Relaxed point defects in NdYZn2As2O2 (R3m)

Each is one defect in a periodic cell, named by the atoms that it adds and removes. Nearby atoms may have rearranged, and its site needn't be the most stable one. Unless it was free, the lattice is the bulk crystal's, which may come from another functional.

Nd in place of one O atom (As14Nd8O13Y7Zn14, charge -2, atomic moments summing to 1.9 μB), loosely relaxed in r2SCAN:
56
Lattice="-10.004 -3.4655 0 -8.0032 6.931 0 -2.0008 -1.1552 -10.4319" pbc="T T T"
O -10.059 -3.462 -9.532
O -16.004 -0.011 -9.524
O -12 0.042 -9.538
O -8.002 -0.028 -9.534
O -3.989 0.197 -9.519
O -9.793 3.37 -9.509
O -14.248 3.361 -9.447
Nd -12.058 4.599 -9.1
Nd -11.993 -2.26 -8.931
Nd -8.065 -2.303 -8.898
Nd -13.999 1.116 -8.918
Nd -10.01 1.137 -8.926
Nd -6.045 1.131 -8.929
Nd -17.952 1.166 -8.926
As -10.052 5.741 -7.024
As -6.011 -1.183 -6.899
As -12.029 2.336 -6.909
As -14.002 -1.152 -6.835
As -10.019 -1.149 -6.8
As -16.023 2.305 -6.789
As -7.984 2.285 -6.839
Zn -10.048 -3.476 -6.069
Zn -4.032 -0.009 -6.107
Zn -9.999 3.426 -6.111
Zn -7.98 -0.019 -6.002
Zn -12.01 0.059 -6.046
Zn -14.008 3.471 -6.037
Zn -5.998 3.458 -6.024
Zn -10.003 5.758 -4.637
Zn -13.921 -1.165 -4.251
Zn -6.03 -1.158 -4.259
Zn -12.006 2.404 -4.266
Zn -10.004 -1.143 -4.186
Zn -16.028 2.271 -4.192
Zn -7.947 2.271 -4.243
As -10.021 -3.465 -3.455
As -4.01 -0.01 -3.544
As -11.979 0.11 -3.482
As -5.921 3.407 -3.46
As -9.946 3.453 -3.548
As -7.994 -0.004 -3.421
As -14.039 3.474 -3.45
Nd -10.065 5.736 -1.882
Y -8.125 -2.31 -1.337
Y -12.005 -1.76 -1.253
Y -5.91 1.046 -1.332
Y -13.993 1.142 -1.343
Y -9.983 1.31 -1.339
Y -7.526 4.326 -1.246
Y -12.374 4.458 -1.218
O -6.197 -1.207 -0.831
O -9.895 -0.978 -0.847
O -7.904 2.119 -0.846
O -12.088 2.231 -0.841
O -15.832 2.385 -0.847
O -4.109 2.395 -0.849

Nd in place of one As atom (As13Nd8O14Y7Zn14, charge +2), loosely relaxed in r2SCAN:
56
Lattice="-10.004 -3.4655 0 -8.0032 6.931 0 -2.0008 -1.1552 -10.4319" pbc="T T T"
O -12.089 0.09 -9.705
O -9.887 3.503 -9.7
O -10.079 -3.369 -9.559
O -8.078 -0.011 -9.564
O -13.931 3.549 -9.573
O -3.938 0.001 -9.546
O -16.028 -0.197 -9.443
Nd -17.963 1.204 -9.045
Nd -14.062 1.206 -9.048
Nd -10.014 1.183 -9.025
Nd -7.99 -2.302 -8.912
Nd -12.046 -2.229 -8.924
Nd -11.936 4.647 -8.908
Nd -6.012 0.959 -8.761
As -15.998 2.295 -7.012
As -12.024 2.279 -7.011
As -5.985 -1.293 -6.783
As -14.018 -1.168 -6.809
As -9.988 -1.106 -6.815
As -8.008 2.287 -6.795
As -9.993 5.793 -6.833
Zn -10.006 -3.416 -6.155
Zn -9.992 3.483 -6.158
Zn -12.019 -0.017 -6.108
Zn -6.007 3.469 -6.135
Zn -7.911 -0.035 -6.011
Zn -4.051 -0.042 -5.988
Zn -14 3.353 -5.757
Zn -16.173 2.319 -4.623
Zn -11.824 2.263 -4.635
Zn -4.035 2.315 -4.258
Zn -9.968 5.867 -4.251
Zn -10.032 -0.993 -4.229
Zn -7.992 2.419 -4.227
Zn -5.983 -1.489 -4.008
As -9.895 -3.348 -3.446
As -4.014 0.033 -3.422
As -7.939 0.073 -3.438
As -12.134 0.169 -3.367
As -10.136 3.533 -3.427
As -5.917 3.658 -3.37
Nd -13.998 2.843 -2.727
Y -9.957 1.186 -1.478
Y -8.038 4.598 -1.457
Y -6.039 1.076 -1.376
Y -1.943 1.114 -1.354
Y -8.12 -2.068 -1.304
Y -11.889 4.879 -1.308
Y -14.026 0.591 -1.094
O -15.639 2.527 -0.987
O -12.4 2.522 -0.984
O -10.048 -1.072 -0.879
O -8.022 2.33 -0.935
O -9.909 5.821 -0.864
O -5.997 -1.166 -0.848
O -3.995 1.971 -0.747

Nd in place of one As atom (As13Nd8O14Y7Zn14, charge +4), loosely relaxed in r2SCAN:
56
Lattice="-10.004 -3.4655 0 -8.0032 6.931 0 -2.0008 -1.1552 -10.4319" pbc="T T T"
O -11.968 -0.042 -9.674
O -13.988 3.444 -9.655
O -10.042 -3.535 -9.648
O -7.997 -0.082 -9.636
O -3.962 -0.051 -9.644
O -15.979 -0.041 -9.604
O -10.002 3.453 -9.646
Nd -11.987 -2.317 -9.194
Nd -12.003 4.57 -9.08
Nd -8.021 -2.378 -9.036
Nd -17.971 1.105 -8.999
Nd -13.942 1.122 -9.015
Nd -9.978 1.114 -9.009
Nd -6.013 1.11 -9.019
As -13.867 -1.254 -6.93
As -10.151 -1.302 -6.913
As -6.049 -1.22 -6.914
As -15.871 2.156 -6.93
As -11.843 2.344 -6.944
As -8.054 2.306 -6.924
Zn -9.94 3.991 -6.39
Zn -8.142 -0.031 -6.126
Zn -5.986 3.331 -6.09
Zn -13.875 3.368 -6.104
Zn -12.008 0.103 -5.995
Zn -9.113 -3.147 -5.842
Nd -2.156 0.125 -5.682
Zn -5.197 0.623 -5.715
Zn -8.068 2.262 -4.404
Zn -11.98 2.358 -4.402
Zn -6.125 -1.38 -4.288
Zn -15.906 2.099 -4.273
Zn -10.007 -1.134 -4.1
Zn -3.983 2.343 -3.915
As -10.001 3.395 -3.577
As -9.956 -3.517 -3.53
As -4.099 -0.064 -3.48
As -7.975 -0.017 -3.511
As -11.984 0.058 -3.465
As -14.009 3.338 -3.459
As -6.068 3.348 -3.482
Zn -10.006 5.66 -3.153
Y -9.968 1.194 -1.466
Y -7.988 -2.384 -1.447
Y -13.987 1.126 -1.384
Y -6.022 1.089 -1.403
Y -2.006 1.228 -1.403
Y -12.118 4.479 -1.412
Y -7.876 4.508 -1.398
O -10.004 5.773 -1.081
O -10 -1.172 -1.021
O -6.036 -1.256 -0.929
O -15.969 2.23 -0.923
O -11.996 2.266 -0.912
O -7.953 2.274 -0.918
O -3.991 2.273 -0.93

Nd in place of one As atom (As13Nd8O14Y7Zn14, charge -2), loosely relaxed in r2SCAN:
56
Lattice="-10.004 -3.4655 0 -8.0032 6.931 0 -2.0008 -1.1552 -10.4319" pbc="T T T"
O -14.11 3.541 -9.704
O -9.743 3.513 -9.711
O -15.953 -0.066 -9.572
O -8.024 0.034 -9.569
O -4.061 -0.033 -9.567
O -12.003 -0.092 -9.501
O -10.267 -3.438 -9.438
Nd -8.1 -2.304 -9.002
Nd -6.036 1.134 -8.963
Nd -17.859 1.196 -9.027
Nd -13.951 1.231 -8.953
Nd -10.086 1.196 -8.978
Nd -11.941 4.526 -8.998
Nd -12.18 -2.292 -8.794
As -5.999 -1.186 -7.122
As -15.953 2.367 -6.883
As -12.082 2.357 -6.867
As -10.055 -1.157 -6.834
As -7.988 2.317 -6.841
As -9.987 5.722 -6.78
As -14.072 -1.118 -6.742
Zn -8.005 -0.03 -6.168
Zn -3.994 -0.004 -6.108
Zn -10.04 3.377 -6.058
Zn -9.951 -3.49 -6
Zn -16.056 0.123 -5.976
Zn -12.031 0.086 -6.019
Zn -13.995 3.495 -5.621
Zn -5.95 -1.111 -4.774
Zn -10.08 -1.205 -4.252
Zn -7.812 2.088 -4.241
Zn -9.958 5.627 -4.192
Zn -3.994 2.154 -4.121
Zn -15.721 2.425 -4.037
Zn -12.204 2.554 -4.012
As -7.932 -0.286 -3.5
As -12.036 0.019 -3.465
As -9.838 3.218 -3.536
As -10.001 -3.538 -3.389
As -4.066 -0.281 -3.382
As -5.96 3.45 -3.379
Nd -14.067 4.27 -2.551
Y -13.916 1.031 -1.373
Y -6.051 1.126 -1.36
Y -2.092 1.144 -1.37
Y -8.152 4.384 -1.428
Y -10.011 1.204 -1.301
Y -11.379 4.321 -1.323
Y -8.486 -2.147 -1.164
O -7.958 2.146 -0.902
O -12.036 2.192 -0.884
O -4.02 2.235 -0.887
O -15.31 2.79 -0.908
O -9.823 5.891 -0.902
O -10.29 -1.053 -0.782
O -6.551 -0.989 -0.805

Nd in place of one As atom (As13Nd8O14Y7Zn14, charge -4), loosely relaxed in r2SCAN:
56
Lattice="-10.004 -3.4655 0 -8.0032 6.931 0 -2.0008 -1.1552 -10.4319" pbc="T T T"
O -8.074 -0.267 -9.788
O -10.134 -3.461 -9.589
O -15.868 0.014 -9.604
O -11.98 -0.04 -9.612
O -4.007 0.113 -9.561
O -10.031 3.557 -9.556
O -13.847 3.665 -9.491
Nd -8.019 -2.466 -9.107
Nd -9.872 1.188 -9.092
Nd -12.026 -2.262 -8.951
Nd -17.958 1.089 -8.953
Nd -6.127 1.087 -8.983
Nd -13.943 1.231 -9.008
Nd -11.908 4.761 -8.84
As -11.836 2.235 -7.187
As -15.904 2.345 -6.958
As -6.025 -1.242 -6.868
As -14.02 -1.179 -6.811
As -9.905 -1.168 -6.849
As -7.969 2.275 -6.842
As -9.969 5.848 -6.804
Zn -11.949 -0.051 -6.187
Zn -15.995 0.103 -6.087
Zn -9.971 3.5 -6.127
Zn -9.866 -3.485 -6.025
Zn -7.903 -0.04 -5.962
Zn -4.114 -0.037 -5.964
Zn -14.006 3.433 -5.638
Zn -12.082 2.205 -4.847
Zn -10.155 -1.041 -4.176
Zn -8.23 2.3 -4.159
Zn -4.115 2.367 -4.186
Zn -10.156 5.879 -4.197
Zn -6.113 -1.569 -3.985
Zn -15.756 2.633 -3.958
As -10.321 3.511 -3.562
As -6.229 3.557 -3.59
As -10.098 -3.425 -3.497
As -8.048 -0.015 -3.389
As -4.197 0.079 -3.389
As -12.193 0.199 -3.384
Nd -13.309 3.024 -2.58
Y -6.113 1.455 -1.516
Y -8.151 -2.341 -1.414
Y -10.03 1.197 -1.408
Y -1.971 1.238 -1.412
Y -14.497 0.737 -1.259
Y -7.932 4.629 -1.347
Y -11.655 4.948 -1.229
O -8.186 2.356 -0.974
O -5.948 -2.053 -0.931
O -10.064 -1.116 -0.894
O -3.96 2.089 -0.892
O -16.025 2.378 -0.899
O -11.586 2.679 -0.804
O -9.771 5.981 -0.805

Nd in place of one As atom (As13Nd8O14Y7Zn14, charge +3, atomic moments summing to 0.5 μB), loosely relaxed in r2SCAN:
56
Lattice="-10.004 -3.4655 0 -8.0032 6.931 0 -2.0008 -1.1552 -10.4319" pbc="T T T"
O -11.93 -0.003 -9.656
O -3.911 -0.035 -9.668
O -13.978 3.446 -9.652
O -10.011 -3.545 -9.648
O -15.91 -0.021 -9.614
O -7.932 -0.04 -9.611
O -9.922 3.46 -9.621
Nd -11.978 4.556 -9.162
Nd -11.929 -2.3 -9.104
Nd -7.995 -2.353 -9.016
Nd -17.9 1.105 -9.024
Nd -13.916 1.138 -8.995
Nd -9.941 1.116 -8.994
Nd -5.924 1.133 -9.042
As -10.105 -1.426 -6.883
As -13.806 -1.227 -6.866
As -5.912 -1.204 -6.908
As -7.911 2.184 -6.872
As -15.905 2.307 -6.926
As -11.716 2.482 -6.876
Zn -15.839 0.062 -6.164
Zn -18.188 2.904 -6.17
Zn -8.146 -0.272 -6.119
Zn -11.828 0.123 -6.087
Zn -13.869 3.386 -6.067
Zn -9.565 3.846 -6.101
Nd -3.213 -0.511 -5.853
Zn -5.88 1.036 -5.608
Zn -10.021 -1.201 -4.313
Zn -15.988 2.258 -4.326
Zn -11.987 2.323 -4.322
Zn -6.02 -1.244 -4.185
Zn -13.888 -1.117 -4.241
Zn -7.993 2.309 -4.233
As -9.977 -3.494 -3.589
As -9.995 3.473 -3.578
As -11.932 0.045 -3.471
As -8.001 -0.017 -3.519
As -14.01 3.406 -3.473
As -5.941 3.424 -3.513
As -4.067 0.048 -3.271
Zn -9.978 5.763 -3.13
Y -7.98 -2.356 -1.446
Y -11.94 -2.175 -1.431
Y -13.93 1.131 -1.424
Y -5.982 1.132 -1.378
Y -9.947 1.184 -1.448
Y -12.1 4.514 -1.409
Y -7.825 4.542 -1.408
O -9.946 -1.131 -0.984
O -9.943 5.695 -1.042
O -6.033 -1.23 -0.91
O -15.914 2.236 -0.932
O -11.95 2.296 -0.914
O -7.922 2.29 -0.92
O -3.931 2.325 -0.913

Nd in place of one As atom (As13Nd8O14Y7Zn14, charge +1, atomic moments summing to 0.6 μB), loosely relaxed in r2SCAN:
56
Lattice="-10.004 -3.4655 0 -8.0032 6.931 0 -2.0008 -1.1552 -10.4319" pbc="T T T"
O -12.081 0.076 -9.693
O -9.892 3.496 -9.703
O -10.078 -3.375 -9.573
O -8.071 -0.004 -9.552
O -3.938 -0.001 -9.553
O -13.948 3.551 -9.579
O -16.013 -0.198 -9.467
Nd -17.966 1.206 -9.052
Nd -14.054 1.21 -9.043
Nd -10.004 1.186 -9.028
Nd -7.995 -2.305 -8.913
Nd -12.04 -2.238 -8.945
Nd -11.947 4.637 -8.923
Nd -6.005 0.957 -8.751
As -16.004 2.301 -7.012
As -12.009 2.281 -7.028
As -10.011 5.792 -6.853
As -5.985 -1.291 -6.789
As -14.016 -1.161 -6.807
As -9.993 -1.11 -6.815
As -7.989 2.284 -6.799
Zn -10.022 -3.435 -6.158
Zn -9.974 3.482 -6.165
Zn -12.017 0.004 -6.104
Zn -6.005 3.505 -6.113
Zn -7.911 -0.044 -5.998
Zn -4.066 -0.039 -5.978
Zn -13.981 3.397 -5.735
Zn -11.841 2.409 -4.633
Zn -16.131 2.521 -4.582
Zn -14.036 -1.145 -4.253
Zn -10.014 5.87 -4.256
Zn -10.051 -0.979 -4.219
Zn -7.949 2.408 -4.217
Zn -6.003 -1.601 -3.889
As -10 -3.333 -3.458
As -4.055 0.031 -3.428
As -7.94 0.055 -3.446
As -12.131 0.197 -3.382
As -10.042 3.536 -3.447
As -5.914 3.696 -3.39
Nd -13.958 2.674 -2.73
Y -9.975 1.19 -1.467
Y -8.033 4.608 -1.466
Y -6.058 1.067 -1.37
Y -1.94 1.095 -1.372
Y -8.099 -2.112 -1.34
Y -11.915 4.845 -1.33
Y -14.039 0.53 -1.106
O -15.676 2.525 -0.975
O -12.303 2.524 -0.965
O -10.045 -1.077 -0.893
O -8.025 2.319 -0.937
O -9.924 5.807 -0.872
O -6 -1.137 -0.831
O -4.002 1.937 -0.743

Nd in place of one As atom (As13Nd8O14Y7Zn14, charge -1, atomic moments summing to 0.5 μB), loosely relaxed in r2SCAN:
56
Lattice="-10.004 -3.4655 0 -8.0032 6.931 0 -2.0008 -1.1552 -10.4319" pbc="T T T"
O -14.058 3.525 -9.689
O -9.771 3.482 -9.712
O -15.951 -0.078 -9.563
O -8.026 0.022 -9.566
O -4.051 -0.04 -9.557
O -12.005 -0.04 -9.515
O -10.265 -3.449 -9.441
Nd -8.092 -2.322 -9.005
Nd -17.879 1.183 -9.025
Nd -10.049 1.175 -8.962
Nd -11.936 4.561 -8.977
Nd -6.035 1.12 -8.948
Nd -13.979 1.218 -8.938
Nd -12.168 -2.273 -8.793
As -6.006 -1.202 -7.092
As -15.967 2.358 -6.892
As -12.075 2.353 -6.865
As -10.049 -1.16 -6.841
As -7.985 2.318 -6.831
As -9.991 5.725 -6.784
As -14.065 -1.125 -6.735
Zn -8.015 -0.025 -6.159
Zn -3.993 -0.007 -6.099
Zn -10.038 3.38 -6.053
Zn -9.964 -3.487 -6.02
Zn -12.025 0.083 -6.014
Zn -6.042 3.576 -5.979
Zn -13.991 3.514 -5.653
Zn -5.968 -1.073 -4.745
Zn -10.074 -1.2 -4.255
Zn -7.8 2.124 -4.234
Zn -15.773 2.462 -4.157
Zn -9.97 5.636 -4.197
Zn -3.991 2.155 -4.118
Zn -12.206 2.539 -4.016
As -7.941 -0.257 -3.494
As -12.031 0.015 -3.461
As -9.834 3.236 -3.526
As -10.008 -3.531 -3.395
As -4.078 -0.284 -3.369
As -5.932 3.493 -3.378
Nd -14.095 4.226 -2.556
Y -8.109 4.408 -1.457
Y -13.903 1.01 -1.352
Y -6.064 1.118 -1.358
Y -2.091 1.135 -1.368
Y -10.023 1.17 -1.32
Y -11.383 4.351 -1.348
Y -8.484 -2.153 -1.165
O -12.014 2.209 -0.873
O -7.982 2.171 -0.894
O -4.02 2.226 -0.876
O -15.337 2.748 -0.927
O -9.807 5.873 -0.882
O -10.287 -1.049 -0.777
O -6.533 -1.012 -0.812

Nd in place of one As atom (As13Nd8O14Y7Zn14, charge -3, atomic moments summing to 0.7 μB), loosely relaxed in r2SCAN:
56
Lattice="-10.004 -3.4655 0 -8.0032 6.931 0 -2.0008 -1.1552 -10.4319" pbc="T T T"
O -9.715 3.501 -9.705
O -14.084 3.594 -9.693
O -15.939 -0.057 -9.585
O -8.035 0.047 -9.568
O -4.06 -0.023 -9.566
O -12.025 -0.089 -9.511
O -10.269 -3.427 -9.436
Nd -8.098 -2.296 -8.992
Nd -6.047 1.147 -8.974
Nd -17.845 1.209 -9.043
Nd -10.114 1.21 -8.982
Nd -13.954 1.262 -8.982
Nd -11.92 4.528 -8.976
Nd -12.185 -2.283 -8.799
As -5.991 -1.162 -7.15
As -15.929 2.372 -6.891
As -12.09 2.368 -6.88
As -10.054 -1.151 -6.841
As -7.993 2.331 -6.835
As -9.973 5.736 -6.782
As -14.075 -1.105 -6.737
Zn -7.997 -0.023 -6.172
Zn -4.005 0.001 -6.114
Zn -10.055 3.387 -6.062
Zn -9.926 -3.492 -5.99
Zn -16.062 0.132 -5.971
Zn -12.025 0.095 -6.015
Zn -13.997 3.468 -5.607
Zn -5.977 -1.17 -4.788
Zn -10.045 -1.262 -4.243
Zn -7.854 2.085 -4.205
Zn -9.994 5.632 -4.19
Zn -3.999 2.136 -4.112
Zn -15.673 2.428 -3.977
Zn -12.288 2.454 -3.957
As -7.921 -0.298 -3.507
As -12.003 -0.041 -3.468
As -9.884 3.212 -3.546
As -10 -3.595 -3.398
As -4.101 -0.289 -3.389
As -5.968 3.428 -3.387
Nd -14.027 4.243 -2.537
Y -13.92 1.047 -1.408
Y -6.051 1.12 -1.365
Y -2.074 1.162 -1.379
Y -8.148 4.368 -1.422
Y -10.024 1.224 -1.312
Y -11.334 4.396 -1.315
Y -8.47 -2.159 -1.181
O -7.963 2.134 -0.903
O -4.018 2.222 -0.891
O -12.058 2.256 -0.918
O -15.353 2.769 -0.907
O -9.778 5.916 -0.882
O -10.281 -1.045 -0.782
O -6.547 -0.985 -0.787

Nd in place of one Zn atom (As14Nd8O14Y7Zn13, charge +1), loosely relaxed in r2SCAN:
56
Lattice="-10.004 -3.4655 0 -8.0032 6.931 0 -2.0008 -1.1552 -10.4319" pbc="T T T"
O -10.001 -3.463 -9.567
O -16.004 0.01 -9.574
O -12 -0.014 -9.572
O -8.011 0.008 -9.568
O -3.999 -0.013 -9.59
O -13.991 3.47 -9.582
O -10.005 3.489 -9.59
Nd -11.996 -2.318 -8.956
Nd -13.998 1.141 -8.954
Nd -17.986 1.154 -8.954
Nd -6.01 1.16 -8.955
Nd -12.008 4.613 -9.037
Nd -8.004 -2.299 -8.943
Nd -10.012 1.154 -8.943
As -6.006 -1.17 -6.87
As -14.01 -1.148 -6.854
As -12.017 2.298 -6.868
As -7.975 2.291 -6.862
As -10.016 5.751 -6.862
As -10.007 -1.141 -6.848
As -15.986 2.311 -6.849
Zn -9.991 3.356 -6.054
Zn -9.934 -3.42 -6.045
Zn -12.012 0 -6.032
Zn -7.993 -0.007 -6.031
Zn -4.078 0.041 -6.045
Zn -13.979 3.474 -6.035
Zn -6.005 3.48 -6.034
Zn -6.102 -1.219 -4.274
Zn -14.045 -1.073 -4.258
Zn -10.027 -1.054 -4.255
Zn -15.899 2.304 -4.268
Zn -12.028 2.254 -4.27
Zn -7.894 2.26 -4.27
Nd -10.041 5.781 -4.078
As -9.751 -3.324 -3.365
As -12.045 -0.02 -3.405
As -8.016 -0.004 -3.408
As -4.285 0.146 -3.372
As -9.961 3.186 -3.38
As -13.936 3.463 -3.402
As -6.009 3.523 -3.399
Y -7.956 -2.292 -1.36
Y -10.01 1.112 -1.365
Y -14 1.156 -1.367
Y -6.045 1.191 -1.353
Y -2.015 1.238 -1.357
Y -7.927 4.594 -1.359
Y -12.063 4.583 -1.343
O -10.014 5.775 -1.029
O -10.013 -1.155 -0.858
O -15.983 2.301 -0.853
O -12.015 2.304 -0.855
O -3.995 2.326 -0.852
O -5.992 -1.169 -0.847
O -7.995 2.326 -0.849

Y in place of one O atom (As14Nd7O13Y8Zn14, charge +1, atomic moments summing to 2.6 μB), relaxed in r2SCAN:
56
Lattice="-10.004 -3.4655 0 -8.0032 6.931 0 -2.0008 -1.1552 -10.4319" pbc="T T T"
O -14.123 3.405 -9.56
O -10.066 -3.46 -9.538
O -7.971 -0.051 -9.529
O -16.002 -0.005 -9.515
O -11.995 0.062 -9.535
O -4.022 0.159 -9.533
O -9.887 3.374 -9.54
Nd -12.03 4.614 -9.08
Nd -12 -2.25 -8.907
Nd -8.044 -2.327 -8.896
Nd -14.009 1.125 -8.901
Nd -9.984 1.117 -8.883
Nd -17.975 1.159 -8.919
Nd -6.05 1.164 -8.873
As -10.061 5.75 -7.036
As -6.016 -1.192 -6.872
As -12.034 2.336 -6.887
As -13.999 -1.165 -6.789
As -10.01 -1.144 -6.797
As -16.023 2.285 -6.813
As -8.02 2.3 -6.775
Zn -10.03 -3.466 -6.154
Zn -4.053 -0.022 -6.102
Zn -10.036 3.449 -6.105
Zn -7.978 -0.011 -5.981
Zn -12.009 0.052 -6.046
Zn -6.003 3.446 -6.026
Zn -14.028 3.461 -6.044
Zn -10.028 5.757 -4.695
Zn -6.021 -1.161 -4.26
Zn -12.039 2.396 -4.289
Zn -13.909 -1.173 -4.22
Zn -9.985 -1.089 -4.224
Zn -16.015 2.231 -4.249
Zn -7.998 2.297 -4.182
As -9.994 -3.445 -3.527
As -3.967 -0.058 -3.456
As -11.969 0.112 -3.458
As -14.085 3.457 -3.463
As -7.983 0 -3.392
As -5.918 3.387 -3.45
As -10.018 3.52 -3.447
Y -9.869 5.852 -2.023
Y -8.121 -2.303 -1.324
Y -12.04 -1.728 -1.253
Y -5.937 1.04 -1.322
Y -14.015 1.167 -1.343
Y -9.941 1.252 -1.334
Y -7.499 4.282 -1.266
Y -12.45 4.357 -1.301
O -6.157 -1.209 -0.829
O -9.958 -0.972 -0.832
O -7.889 2.14 -0.817
O -12.056 2.213 -0.836
O -15.863 2.342 -0.838
O -4.087 2.418 -0.818

Y in place of one O atom (As14Nd7O13Y8Zn14, charge +3, atomic moments summing to 1.3 μB), loosely relaxed in r2SCAN:
56
Lattice="-10.004 -3.4655 0 -8.0032 6.931 0 -2.0008 -1.1552 -10.4319" pbc="T T T"
O -3.988 -0.083 -9.746
O -10.082 -3.466 -9.54
O -15.989 -0.028 -9.517
O -7.952 -0.049 -9.532
O -11.973 0.051 -9.523
O -14.12 3.394 -9.523
O -9.917 3.403 -9.538
Nd -12.044 4.532 -8.961
Nd -12.018 -2.294 -8.943
Nd -8.053 -2.322 -8.866
Nd -14.005 1.1 -8.884
Nd -9.962 1.113 -8.868
Nd -6.003 1.113 -8.938
Nd -17.952 1.151 -8.899
As -10.033 5.746 -7.012
As -13.997 -1.186 -6.821
As -10.011 -1.175 -6.779
As -6.004 -1.178 -6.831
As -16.016 2.283 -6.78
As -12.01 2.329 -6.834
As -7.981 2.279 -6.797
Zn -10.008 -3.478 -6.115
Zn -12 0.026 -6.099
Zn -4.027 -0.015 -6.119
Zn -9.978 3.436 -6.131
Zn -7.99 -0.014 -5.979
Zn -5.99 3.44 -6.033
Zn -14.025 3.465 -6.042
Zn -10.023 5.802 -4.693
Zn -13.925 -1.132 -4.268
Zn -12.062 2.446 -4.284
Zn -9.984 -1.087 -4.224
Zn -6.057 -1.134 -4.243
Zn -16.039 2.243 -4.235
Zn -7.965 2.309 -4.236
As -11.978 0.163 -3.514
As -14.112 3.486 -3.45
As -10.057 -3.449 -3.405
As -8.011 0.037 -3.378
As -3.977 -0.008 -3.426
As -5.926 3.402 -3.442
As -9.995 3.548 -3.414
Y -10.012 5.806 -2.033
Y -12.008 -1.662 -1.424
Y -8.11 -2.281 -1.323
Y -5.965 1.058 -1.321
Y -14.002 1.18 -1.341
Y -9.924 1.269 -1.309
Y -12.53 4.349 -1.25
Y -7.481 4.331 -1.254
O -9.988 -0.962 -0.855
O -4.044 2.423 -0.862
O -6.177 -1.198 -0.801
O -12.033 2.21 -0.822
O -7.879 2.195 -0.804
O -15.876 2.328 -0.819

Y in place of one O atom (As14Nd7O13Y8Zn14, charge +5), loosely relaxed in r2SCAN:
56
Lattice="-10.004 -3.4655 0 -8.0032 6.931 0 -2.0008 -1.1552 -10.4319" pbc="T T T"
O -3.962 -0.501 -10.016
O -10.415 3.684 -10.028
O -13.581 3.752 -10.013
O -10.075 -3.476 -9.584
O -7.976 -0.05 -9.564
O -11.973 0.061 -9.563
O -16.004 -0.003 -9.518
Nd -11.986 -2.308 -8.975
Nd -8.035 -2.293 -8.959
Nd -13.977 1.103 -8.951
Nd -10.007 1.145 -8.965
Nd -6.052 1.147 -8.955
Nd -18.013 1.176 -8.991
Nd -12.023 4.669 -8.269
As -13.998 -1.25 -6.907
As -9.993 -1.173 -6.851
As -16.039 2.292 -6.914
As -8.052 2.338 -6.875
As -11.978 2.265 -6.766
As -6.072 -1.093 -6.694
As -9.927 5.824 -6.733
Zn -5.979 3.423 -6.201
Zn -12.012 -0.058 -6.122
Zn -14.069 3.439 -6.094
Zn -9.933 -3.414 -5.981
Zn -8.09 0.076 -5.973
Zn -9.968 3.495 -5.955
Zn -3.992 -0.022 -5.907
Zn -13.847 -1.251 -4.307
Zn -16.138 2.202 -4.325
Zn -9.986 -1.178 -4.205
Zn -8.032 2.323 -4.238
Zn -12.02 2.475 -4.238
Zn -9.989 5.777 -4.244
Zn -6.032 -1.103 -4.123
As -11.969 0.171 -3.582
As -5.859 3.328 -3.63
As -14.198 3.426 -3.568
As -8.042 0.041 -3.401
As -10.079 -3.512 -3.213
As -3.902 -0.056 -3.194
As -9.997 3.583 -3.202
Y -12.004 -1.688 -1.6
Y -12.56 4.315 -1.598
Y -7.434 4.294 -1.638
Y -8.126 -2.281 -1.378
Y -5.96 1.045 -1.366
Y -13.993 1.15 -1.357
Y -9.926 1.258 -1.371
O -6.153 -1.261 -0.852
O -10.031 -0.966 -0.859
O -15.891 2.235 -0.875
O -7.832 2.242 -0.862
O -4.005 2.417 -0.856
O -12.099 2.258 -0.849
Y -9.978 5.752 -0.824

Y in place of one O atom (As14Nd7O13Y8Zn14, charge -1), loosely relaxed in r2SCAN:
56
Lattice="-10.004 -3.4655 0 -8.0032 6.931 0 -2.0008 -1.1552 -10.4319" pbc="T T T"
O -10.041 -3.443 -9.533
O -15.982 -0.011 -9.514
O -11.98 0.045 -9.529
O -7.994 -0.017 -9.522
O -4.005 0.241 -9.479
O -14.243 3.354 -9.468
O -9.758 3.351 -9.48
Nd -12.048 4.62 -9.205
Nd -8.05 -2.292 -8.895
Nd -11.982 -2.248 -8.923
Nd -13.982 1.119 -8.902
Nd -9.999 1.134 -8.904
Nd -17.932 1.178 -8.92
Nd -6.049 1.154 -8.901
As -10.057 5.746 -7.126
As -6.006 -1.178 -6.876
As -12.019 2.34 -6.885
As -13.997 -1.139 -6.796
As -10.003 -1.137 -6.791
As -16 2.298 -6.784
As -7.974 2.295 -6.788
Zn -4.021 -0.007 -6.159
Zn -9.994 3.452 -6.174
Zn -10.037 -3.474 -6.146
Zn -7.971 -0.01 -5.972
Zn -11.997 0.059 -6.022
Zn -13.995 3.484 -6.035
Zn -5.993 3.463 -5.97
Zn -10.022 5.749 -4.794
Zn -12.051 2.338 -4.255
Zn -6.052 -1.17 -4.247
Zn -13.953 -1.15 -4.221
Zn -10.007 -1.138 -4.196
Zn -16.013 2.251 -4.209
Zn -7.971 2.268 -4.196
As -3.988 -0.042 -3.551
As -10 3.482 -3.561
As -10.05 -3.496 -3.53
As -8.01 -0.013 -3.37
As -11.984 0.059 -3.427
As -5.96 3.409 -3.388
As -14.061 3.466 -3.434
Y -10.013 5.76 -2.122
Y -8.161 -2.331 -1.311
Y -5.901 1.046 -1.308
Y -13.988 1.153 -1.338
Y -9.95 1.33 -1.321
Y -11.991 -1.915 -1.206
Y -12.384 4.43 -1.201
Y -7.648 4.428 -1.2
O -6.177 -1.202 -0.827
O -9.978 -0.968 -0.835
O -12.06 2.196 -0.832
O -7.869 2.193 -0.83
O -15.857 2.322 -0.837
O -4.056 2.415 -0.833
